Relaxed structures: amorphous Zn78Ge22 oxide

A learned potential made each cell by melting and quenching, and DFT then relaxed it at 0 K.

A cell of the glass, with its volume free (Ge10O55Zn35), relaxed in r2SCAN+rVV10:
100
Lattice="10.7099 0 0 0 10.7099 0 0 0 10.7099" pbc="T T T"
O 5.157 3.626 0.036
Zn 0.576 2.204 0.088
O 2.705 6.927 0.164
O 10.623 8.613 0.186
O 2.075 3.724 0.323
O 6.343 1.037 0.365
Zn 4.111 10.68 0.44
Ge 9.937 10.214 0.492
O 9.459 2.707 0.637
O 10.406 5.767 0.567
Zn 6.137 7.983 0.635
Ge 6.369 4.764 0.71
Zn 1.77 8.701 0.782
O 0.668 0.431 0.949
O 7.904 7.598 1.116
O 5.558 6.178 1.402
O 5.229 9.459 1.584
O 3.614 1.53 1.742
Zn 5.49 2.335 1.702
Zn 3.555 6.106 1.776
Zn 6.87 10.533 1.806
Ge 2.729 3.056 1.894
O 8.797 10.245 1.869
O 7.013 3.718 1.961
Ge 10.652 5.819 2.366
Zn 8.727 3.005 2.538
O 2.278 9.328 2.534
O 3.785 4.246 2.629
O 1.662 6.001 2.652
Zn 8.65 8.467 2.662
Zn 1.519 0.475 2.79
O 1.363 2.495 2.805
O 6.198 1.163 3.044
O 9.928 4.463 3.158
O 10.137 7.295 3.2
Zn 4.203 9.183 3.193
Zn 6.054 6.821 3.411
O 4.041 7.15 3.454
Zn 1.891 7.685 3.589
O 9.626 1.753 3.787
O 7.466 7.927 4.143
Zn 0.3 3.166 4.298
Zn 3.849 5.201 4.354
O 5.828 5.201 4.435
Ge 6.278 1.587 4.711
O 1.699 0.397 4.803
O 7.431 2.913 4.934
Zn 9.093 6.903 4.883
O 9.961 9.819 4.861
O 4.693 9.654 5.011
Ge 9.125 0.694 5.068
O 7.396 0.231 5.154
O 1.922 8.387 5.377
Zn 3.561 0.535 5.483
O 4.803 1.952 5.488
Ge 6.979 4.51 5.535
Zn 6.644 9.029 5.609
Ge 0.861 9.808 5.652
O 8.466 5.346 5.821
O 3.142 5.766 6.032
O 0.718 3.461 6.072
Zn 3.949 8.196 6.095
O 10.344 7.151 6.348
O 9.436 1.204 6.708
O 5.689 7.473 6.654
Zn 1.518 6.991 6.885
Zn 2.047 4.42 6.97
O 6.163 4.389 7.099
Zn 4.808 5.767 7.177
O 2.851 0.413 7.317
O 7.73 9.358 7.311
O 0.456 9.667 7.378
Zn 10.459 2.631 7.506
Zn 9.717 5.674 7.527
Zn 9.517 8.556 7.482
O 2.964 8.026 7.879
Zn 8.149 0.388 7.967
O 3.289 3.344 8.016
Zn 6.839 7.81 8.232
O 1.05 5.627 8.293
Ge 2.684 1.752 8.421
Zn 7.453 3.917 8.398
Zn 2.06 9.719 8.448
O 9.405 3.985 8.459
O 8.694 7.14 8.633
O 7.238 1.983 8.652
O 0.995 1.889 8.914
O 4.205 5.905 9.019
Zn 5.55 1.878 9.451
Ge 3.766 7.613 9.459
O 5.444 8.224 9.579
O 3.789 1.322 9.721
Zn 3.628 4.227 9.734
O 9.111 0.107 9.789
O 7.49 5.031 10.112
O 3.002 9.337 10.1
Zn 1.348 5.66 10.152
Zn 9.334 4.364 10.372
Zn 8.086 1.657 10.48
Zn 9.152 7.295 10.458

A cell of the glass, with its volume free (Ge10O55Zn35), relaxed in r2SCAN+rVV10:
100
Lattice="10.8331 0 0 0 10.8331 0 0 0 10.8331" pbc="T T T"
Ge 6.967 10.507 0.039
Zn 1.556 6.358 0.215
Ge 0.036 2.85 0.308
O 3.397 0.317 0.588
Zn 7.595 2.842 0.563
Zn 4.527 4.68 0.592
Ge 9.456 8.108 0.602
O 9.276 3.65 0.711
O 8.348 6.634 0.725
O 0.849 4.407 0.78
Zn 4.916 1.66 0.993
Zn 3.629 9.143 0.988
O 0.024 7.103 1.275
O 3.172 5.866 1.37
Zn 9.889 5.308 1.462
O 6.084 10.584 1.505
O 0.29 1.698 1.615
Zn 1.687 0.391 1.703
O 3.971 3.229 1.811
O 6.511 2.349 2.066
Zn 2.311 4.233 2.102
O 9.649 9.196 2.103
O 2.153 9.476 2.316
O 4.625 8.391 2.587
Zn 3.235 7.136 2.831
Zn 0.736 8.306 2.792
Zn 6.638 0.635 3.143
O 6.694 5.59 3.184
O 2.387 1.131 3.442
Zn 6.222 3.708 3.427
O 9.674 5.412 3.387
Zn 0.748 2.196 3.513
Zn 3.889 2.265 3.55
Zn 5.889 7.507 3.624
O 1.695 7.023 3.82
Ge 8.975 9.273 3.758
O 1.599 3.98 3.886
O 7.951 7.817 3.931
Zn 3.397 10.28 3.856
Ge 8.179 5.964 4.047
O 8.156 10.736 4.146
O 5.035 0.768 4.202
Zn 0.576 5.578 4.306
O 10.474 8.925 4.68
O 7.273 2.885 4.866
O 4.615 3.583 4.899
O 10.574 1.724 4.958
Zn 8.758 1.76 5.088
Zn 2.798 4.11 5.45
O 5.7 7.146 5.523
O 3.205 9.534 5.565
Zn 5.728 1.9 5.665
O 8.145 5.674 5.754
Zn 5.151 5.313 6.08
O 0.27 6.356 6.075
Zn 3.897 7.878 6.069
O 3.305 5.974 6.172
Ge 10.801 8.079 6.246
Zn 0.183 2.666 6.578
Zn 7.742 3.963 6.648
Zn 7.429 7.272 6.586
Zn 2.207 10.475 6.838
O 1.677 3.826 7.042
O 9.087 2.703 7.068
Zn 1.747 5.88 7.236
O 9.325 7.891 7.159
O 6.442 1.331 7.318
O 1.025 1.071 7.44
O 1.124 8.797 7.363
O 6.06 4.399 7.457
O 7.031 8.699 7.819
O 4.243 7.962 8.078
O 9.402 0.006 8.31
Zn 8.128 1.533 8.281
O 3.347 0.112 8.416
Zn 5.185 0.6 8.407
Zn 8.81 9.093 8.634
Zn 10.051 6.424 8.673
Ge 0.049 0.754 8.843
O 8.238 5.889 8.818
Zn 5.215 3.604 8.898
Ge 5.707 8.42 8.872
Zn 2.05 3.974 8.975
O 1.038 5.862 9.067
Zn 3.647 6.675 9.405
Zn 1.309 8.816 9.365
O 3.75 4.806 9.542
O 10.198 2.194 9.618
O 4.57 2.002 9.813
O 10.248 8.189 9.81
O 5.617 9.945 9.78
Ge 2.869 1.019 9.861
O 1.152 10.726 9.96
O 5.879 7.099 10.074
O 7.457 1.228 10.212
O 1.865 2.465 10.151
Ge 7.276 5.974 10.251
O 2.674 8.009 10.462
O 6.427 4.484 10.721
O 8.132 9.205 10.662

A cell of the glass, with its volume free (Ge10O56Zn36), relaxed in r2SCAN+rVV10:
102
Lattice="10.7871 0 0 0 10.7871 0 0 0 10.7871" pbc="T T T"
Ge 0.785 2.165 0.004
Zn 10.686 9.893 0.103
Zn 5.643 10.173 0.082
O 1.392 8.647 0.184
Zn 9.991 4.643 0.289
Zn 2.639 5.035 0.294
O 4.155 3.756 0.47
O 6.54 4.972 0.514
O 7.404 10.781 0.471
O 10.479 6.478 0.644
O 1.067 3.692 0.903
O 5.094 8.502 0.901
O 0.842 0.731 1.055
Ge 7.155 3.408 1.086
Zn 3.193 8.306 1.05
Zn 8.821 7.346 1.217
Zn 2.803 0.288 1.527
O 8.844 3.608 1.46
O 9.433 9.246 1.511
O 2.59 6.473 1.563
Zn 0.856 7.522 1.881
Ge 8.16 10.382 2.037
Zn 4.468 3.213 2.315
O 6.387 2.819 2.546
O 7.484 6.888 2.539
Zn 5.936 8.047 2.57
O 2.84 9.502 2.554
O 2.947 1.962 2.748
O 8.935 0.93 2.824
Zn 1.512 3.662 2.847
Zn 0.014 0.938 2.99
O 6.926 9.699 3.114
Zn 3.455 6.055 3.244
Zn 9.088 3.264 3.421
O 0.258 7.701 3.615
O 4.541 4.506 3.704
O 9.377 5.264 3.72
O 0.132 2.743 3.791
O 4.628 7.488 3.885
O 1.962 5.017 4.133
Ge 8.067 6.336 4.096
O 1.276 0.253 4.282
Zn 3.728 9.147 4.254
Ge 2.787 1.165 4.374
Zn 6.336 3.746 4.394
Zn 0.324 5.944 4.413
Zn 0.845 9.185 4.553
O 4.2 0.208 4.736
O 8.389 7.897 4.997
Zn 7.119 9.499 5.044
O 8.081 2.919 5.066
O 6.819 5.605 5.088
Zn 3.475 4.123 5.334
O 2.52 2.393 5.594
Zn 5.265 6.733 5.583
Zn 0.533 2.594 5.698
O 2.408 8.591 5.663
O 5.288 2.945 5.858
O 7.154 0.328 6.101
Zn 5.269 1.091 6.158
O 10.277 6.189 6.179
O 5.693 8.63 6.214
O 10.009 1.221 6.316
Ge 8.291 1.677 6.272
O 10.515 9.171 6.291
Ge 9.514 7.74 6.406
O 4.137 5.53 6.631
Zn 5.678 4.127 7.226
Ge 1.956 8.733 7.328
O 0.719 3.612 7.352
Zn 10.421 10.653 7.633
O 4.505 0.173 7.731
Ge 5.074 9.289 7.712
Zn 0.39 5.522 7.77
O 8.503 7.698 7.804
O 8.122 2.245 7.954
O 1.548 10.297 8.023
O 1.009 7.464 8.07
O 3.585 8.349 8.147
Zn 9.776 3.23 8.305
Zn 3.458 6.297 8.261
Zn 2.406 3.542 8.399
O 6.549 5.03 8.614
O 4.425 3.474 8.763
Zn 8.152 6.062 8.914
Zn 2.948 0.347 8.992
O 9.746 5.019 9.125
O 6.132 9.16 9.108
O 1.981 5.345 9.249
Zn 8.178 8.994 9.255
O 9.498 10.386 9.337
O 2.047 2.01 9.58
Zn 8.246 1.253 9.82
O 4.488 6.195 9.936
Ge 5.368 4.639 9.964
Zn 0.843 7.062 9.955
O 10.003 2.296 10.055
Zn 4.673 2.1 10.2
O 7.822 7.415 10.35
Zn 5.931 7.384 10.357
O 6.668 2.44 10.45
O 3.989 0.393 10.712

A cell of the glass, with its volume free (Ge10O55Zn35), relaxed in r2SCAN+rVV10:
100
Lattice="10.6247 0 0 0 10.6247 0 0 0 10.6247" pbc="T T T"
O 1.473 1.874 0.052
Ge 6.333 6.237 0.136
Zn 4.801 0.472 0.354
Zn 7.153 9.241 0.677
O 7.923 0.406 0.808
Zn 9.15 7.087 0.865
Zn 7.128 2.122 1.104
O 9.856 3.25 1.063
O 0.49 10.018 1.115
Zn 1.271 3.5 1.156
Zn 1.354 8.261 1.221
O 3.182 7.505 1.281
O 3.48 10.195 1.387
Zn 4.068 2.935 1.649
Zn 1.825 0.663 1.714
O 6.277 6.209 1.91
Zn 9.372 10.418 1.923
O 7.371 3.843 2.1
Ge 4.174 8.725 2.105
O 5.555 1.631 2.228
O 8.534 8.464 2.185
O 5.875 9.095 2.178
Ge 9.127 4.214 2.291
O 9.633 5.891 2.333
O 2.55 2.203 2.576
O 1.361 4.668 2.69
O 4.445 4.456 2.8
O 0.788 7.735 3.064
Ge 6.141 4.728 3.175
Zn 6.835 7.69 3.232
O 10.127 0.892 3.381
Ge 0.603 5.984 3.566
Zn 9.516 8.055 3.788
O 3.977 8.41 3.837
Ge 5.99 1.566 3.94
O 9.456 3.823 3.951
Zn 2.857 4.447 4.005
O 7.511 0.743 4.148
O 1.93 10.34 4.242
Zn 3.029 1.376 4.251
O 6.945 5.809 4.309
Zn 8.968 2.06 4.494
O 6.176 3.254 4.496
Zn 2.203 8.182 4.459
Ge 0.288 0.041 4.715
O 1.938 6.039 4.795
O 4.798 0.709 4.946
O 9.966 6.425 4.908
O 6.744 8.386 5.079
Zn 5.002 9.275 5.244
O 9.776 9.382 5.164
O 2.912 3.006 5.35
Zn 8.641 4.99 5.316
Zn 7.824 9.948 5.461
O 0.269 1.138 6.096
O 8.564 2.761 6.242
Zn 6.258 6.598 6.198
O 4.504 5.779 6.436
Zn 0.45 7.043 6.439
O 1.977 8.322 6.365
Zn 6.83 3.411 6.574
Zn 1.751 2.16 6.684
Zn 3.9 4.019 6.706
O 7.58 5.246 6.924
Zn 3.176 6.908 7.121
Zn 4.758 0.922 7.207
Zn 9.302 1.33 7.245
O 4.64 9.588 7.155
O 7.86 10.559 7.315
O 5.27 2.784 7.503
Zn 2.464 9.635 7.677
O 2.854 0.912 7.796
O 9.631 7.452 7.819
O 1.494 6.233 7.924
O 6.476 7.703 7.867
Zn 8.058 8.744 7.904
O 2.217 3.55 8.016
Zn 8.651 5.732 8.425
Ge 5.26 8.671 8.721
O 10.134 4.458 8.829
O 0.856 9.556 8.833
Ge 1.234 4.799 8.854
O 3.668 7.866 8.902
O 9.562 1.329 9.118
Ge 10.347 8.309 9.245
Zn 2.8 2.117 9.342
Zn 7.685 0.617 9.359
Zn 5.585 3.44 9.374
O 5.762 10.294 9.483
O 7.273 2.646 9.841
Zn 9.203 3.093 9.837
O 8.768 8.951 9.81
Zn 0.342 0.435 10.013
O 5.097 5.232 10.037
O 8.013 5.941 10.299
Zn 3.383 6.385 10.302
O 2.061 4.895 10.407
O 5.926 7.921 10.407
O 4.383 2.31 10.468
O 0.248 7.255 10.541

A cell of the glass, with its volume free (Ge10O56Zn36), relaxed in r2SCAN+rVV10:
102
Lattice="10.8961 0 0 0 10.8961 0 0 0 10.8961" pbc="T T T"
Zn 6.583 2.046 0.054
Zn 1.519 8.19 0.152
Zn 4.314 8.66 0.302
Zn 2.651 2.291 0.396
O 9.981 5.537 0.406
O 6.264 8.115 0.351
O 4.426 10.562 0.364
Ge 9.567 7.231 0.633
O 0.722 1.266 0.701
O 2.049 4.214 0.813
Zn 3.522 5.668 1.197
O 3.039 7.628 1.331
O 0.036 8.024 1.34
O 6.232 1.43 1.808
Ge 4.707 0.492 1.915
O 8.321 7.02 1.921
Ge 6.958 8.178 1.977
O 3.289 1.518 2.121
O 7.475 9.834 2.222
Zn 0.52 0.506 2.415
O 4.933 5.116 2.413
Zn 1.128 3.752 2.557
Zn 3.053 8.656 3.032
O 4.629 10.027 3.045
Zn 6.848 2.662 3.24
Zn 9.234 5.643 3.241
Zn 10.86 8.684 3.169
O 1.534 9.849 3.191
O 5.954 7.647 3.276
O 9.919 10.414 3.267
O 10.874 4.834 3.533
O 0.801 2.015 3.582
O 7.666 4.442 3.608
Ge 4.329 4.153 3.73
Ge 8.264 10.517 3.706
O 2.624 4.022 3.875
Zn 2.757 1.98 3.977
O 5.077 2.621 4.044
Zn 6.423 5.935 3.96
O 7.89 1.264 4.183
O 10.129 7.291 4.174
O 2.423 7.328 4.504
Zn 5.672 9.219 4.521
Zn 0.843 6.107 4.672
O 7.761 9.357 4.992
Zn 1.405 10.418 5.023
O 4.875 5.168 5.139
Zn 10.866 2.193 5.323
O 3.219 9.727 5.423
Zn 8.036 4.405 5.587
O 7.655 6.364 5.649
Zn 9.025 7.794 5.604
O 5.788 0.038 5.849
O 3.09 1.466 5.808
Zn 7.196 1.629 6.002
Ge 3.161 7.851 6.024
O 4.938 8.032 5.959
O 0.27 0.422 6.133
Ge 4.097 0.133 6.25
O 9.551 3.446 6.287
O 1.229 3.311 6.54
O 6.728 3.347 6.606
O 0.115 5.936 6.596
Ge 4.342 4.917 6.796
Zn 6.353 7.116 6.843
O 3.112 6.194 7.014
Zn 7.097 9.906 6.996
O 8.27 0.499 7.195
Ge 10.842 4.285 7.18
O 1.991 8.483 7.23
O 9.787 8.436 7.329
Zn 10.038 10.429 7.344
Zn 2.378 2.195 7.554
O 3.869 3.535 7.739
O 5.603 5.598 7.839
Zn 0.514 7.381 7.839
O 3.95 0.048 7.999
Zn 7.055 4.217 8.233
O 6.943 8.455 8.223
Zn 8.651 7.425 8.526
Zn 2.898 9.457 8.653
Zn 8.423 1.32 8.947
O 10.642 4.251 8.937
Zn 3.117 6.612 8.994
O 10.168 0.431 9.149
O 7.757 5.844 9.2
O 4.226 8.173 9.317
O 1.999 1.692 9.368
Zn 4.897 0.557 9.573
Zn 4.356 3.897 9.583
O 1.274 6.796 9.605
Zn 5.875 6.774 9.619
O 7.768 3.017 9.747
O 6.879 0.337 9.798
Ge 0.791 0.552 10.002
Zn 8.98 4.507 10.021
O 1.541 9.829 9.983
Zn 7.309 9.423 10.069
O 4.311 5.625 10.268
O 8.953 8.29 10.288
O 4.641 2.306 10.447
Zn 0.854 5.035 10.418

A cell of the glass, with its volume free (Ge10O55Zn35), relaxed in r2SCAN+rVV10:
100
Lattice="10.7083 0 0 0 10.7083 0 0 0 10.7083" pbc="T T T"
Zn 4.708 4.965 0.023
O 8.157 5.956 0.191
Zn 8.451 7.863 0.203
Zn 9.656 0.078 0.259
O 2.349 3.567 0.437
Zn 3.871 2.145 0.547
O 6.774 8.803 0.46
O 5.141 0.408 0.555
O 2.483 0.767 0.732
O 8.099 1.113 0.869
Zn 0.889 2.286 1.037
O 10.253 3.77 1.192
O 4.066 8.2 1.166
Zn 3.319 9.931 1.378
Zn 6.822 10.515 1.395
O 0.832 6.965 1.539
O 0.086 10.017 1.699
O 4.411 5.254 1.839
O 6.889 3.699 2.022
Zn 7.507 5.741 2.134
O 9 7.904 2.115
Zn 2.801 4.337 2.154
Zn 0.037 5.37 2.224
Ge 10.703 8.332 2.243
Zn 8.819 3.139 2.371
O 4.019 2.59 2.476
Zn 4.558 6.911 2.792
O 0.921 1.944 2.987
Ge 5.587 3.19 3.068
O 6.422 6.986 3.074
O 9.061 5.038 3.156
Zn 2.687 1.355 3.279
O 6.525 10.084 3.304
Zn 10.45 0.339 3.413
O 3.292 10.229 3.396
Zn 7.647 8.334 3.515
O 8.873 1.717 3.629
O 1.592 4.667 3.627
O 0.533 8.605 3.922
O 6.07 1.73 3.993
Zn 4.928 0.032 4.232
Ge 7.659 0.546 4.175
O 3.117 7.129 4.18
O 8.836 9.836 4.222
O 5.062 4.285 4.363
Zn 2.357 8.919 4.509
Zn 0.835 2.893 4.719
Zn 9.507 5.395 4.932
Ge 2.094 5.876 4.854
O 2.91 2.233 5.225
O 0.174 0.93 5.325
Zn 9.931 8.541 5.337
O 8.521 7.083 5.392
Ge 4.026 3.575 5.589
O 0.561 6.336 5.58
O 10.156 3.786 5.85
O 7.663 0.921 5.913
Zn 9.149 2.176 5.934
O 3.018 4.948 6.095
O 4.82 10.642 6.187
O 2.063 9.516 6.363
Zn 3.098 0.689 6.727
Zn 6.089 1.363 6.837
Ge 0.215 0.255 6.945
O 5.087 3.024 6.874
Ge 7.798 7.108 7.012
O 10.147 9.356 7.094
O 3.858 7.7 7.244
Zn 5.275 9.013 7.151
O 7.169 8.734 7.287
Zn 0.058 5.574 7.373
O 6.55 5.9 7.401
O 1.515 1.136 7.725
O 9.502 1.112 7.713
Ge 2.294 8.374 7.752
Zn 4.635 6.091 7.921
O 9.099 6.615 8.11
O 1.228 7.015 8.164
Zn 8.298 10.202 8.168
O 6.676 0.673 8.66
Zn 4.404 3.045 8.665
O 3.891 1.119 8.762
Zn 10.552 8.252 8.841
Zn 9.913 2.57 8.931
O 0.152 4.372 8.894
O 3.651 4.802 8.942
Zn 7.376 5.365 9.154
O 4.856 9.215 9.224
O 1.792 9.305 9.156
O 8.216 3.58 9.375
Ge 5.21 0.228 9.522
Zn 1.886 4.518 9.548
Zn 1.79 0.493 9.619
O 5.514 6.556 9.845
O 9.217 9.254 9.766
O 0.104 1.415 10.196
O 5.375 3.12 10.344
Zn 9.588 4.736 10.392
Zn 7.196 2.494 10.607
Ge 5.285 8.108 10.614
